Relaxed structures from a DFT study of the aqueous cleavage of the Ta-N bond of TaO(OH)2-NHTaO(OH)2 (a cluster model of the oxidised surface of a nitride of Ta) by HF with H3O⁺; 3 further explicit waters, its parts already together

They can include metastable forms and fragments. Learned potentials proposed many of the starting structures.

The reactants' complex (1 F, 15 H, 1 N, 10 O and 2 Ta atoms, charge +1, singlet), relaxed in B3LYP-D4 in a continuum of water:
29
pbc="F F F"
O 2.005 -0.753 0.794
Ta 1.876 -0.04 -0.812
O 2.027 1.859 -0.365
O 1.208 -1.808 -1.886
N -0.236 0.29 -1.216
Ta -1.991 -0.634 -0.095
O -3.155 -0.34 -1.566
O -0.999 -2.256 -0.734
O -2.255 1.089 0.701
F -0.593 1.619 2.81
O 1.419 2.647 2.106
O -0.559 -0.84 1.642
O 3.552 -0.338 -1.719
O -3.154 -1.718 0.982
H 1.989 2.558 -1.036
H 1.845 -2.538 -1.956
H -0.415 0.044 -2.198
H -1.228 -3.122 -0.365
H -3.341 -0.888 -2.343
H -0.408 1.298 -1.159
H 1.645 2.389 1.166
H 0.316 2.101 2.484
H 0.336 -2.164 -1.481
H -0.567 -0.056 2.236
H 0.399 -0.973 1.422
H -1.768 1.526 1.428
H 3.666 -0.266 -2.681
H 1.335 3.614 2.112
H -2.951 -2.299 1.729

The products' complex (1 F, 15 H, 1 N, 10 O and 2 Ta atoms, charge +1, singlet), relaxed in B3LYP-D4 in a continuum of water:
29
pbc="F F F"
O -0.01 1.559 0.846
Ta -1.625 1.311 0.138
O -1.293 0.287 -1.505
O -2.816 2.446 1.157
N -1.696 3.038 -1.347
Ta 1.3 -2.424 0.365
O 1.351 -3.928 -0.802
O 1.78 -3.331 1.988
O 1.352 -0.591 1.646
F 3.135 -1.846 0.008
O 2.155 1.421 -0.972
O -0.56 -2.302 0.584
O -2.316 -0.368 0.954
O 1.031 -0.957 -1.206
H -1.941 0.079 -2.195
H 2.22 -0.286 1.954
H -0.933 2.99 -2.031
H 1.625 -3.032 2.896
H 2.124 -4.336 -1.223
H -2.569 3.03 -1.886
H -1.642 3.954 -0.892
H 1.477 1.658 -0.302
H -3.742 2.637 0.939
H -1.27 -1.612 0.732
H 3.003 1.462 -0.501
H 0.842 0.222 1.36
H -2.691 -0.335 1.848
H 0.109 -0.616 -1.38
H 1.6 -0.13 -1.174

An intermediate (1 F, 15 H, 1 N, 10 O and 2 Ta atoms, charge +1, singlet), relaxed in B3LYP-D4 in a continuum of water:
29
pbc="F F F"
O 0.017 -2.566 -0.792
Ta 0.169 -1.608 0.698
O -1.123 -2.493 1.847
O 1.592 -2.818 1.918
N -1.15 -0.107 -0.117
Ta -0.908 1.011 -2.074
O -0.563 -0.737 -2.718
O -0.311 2.055 -3.567
O 1.259 1.078 -1.549
F -0.938 2.509 -0.786
O 0.625 2.409 1.565
O -2.779 1.135 -2.385
O 1.86 -0.645 0.302
O 0.24 -0.074 2.451
H -1.182 -2.382 2.808
H 2.512 -2.917 1.618
H -1.391 0.579 0.604
H 0.576 2.311 -3.861
H -0.344 -1.541 -2.181
H -2.022 -0.619 -0.302
H 1.598 0.443 -0.843
H 0.375 3.124 2.17
H 1.305 -3.676 2.272
H -3.39 0.474 -2.746
H 0.068 2.537 0.772
H 1.639 1.95 -1.355
H 2.393 -0.235 1
H 0.387 0.881 2.188
H -0.514 -0.077 3.062
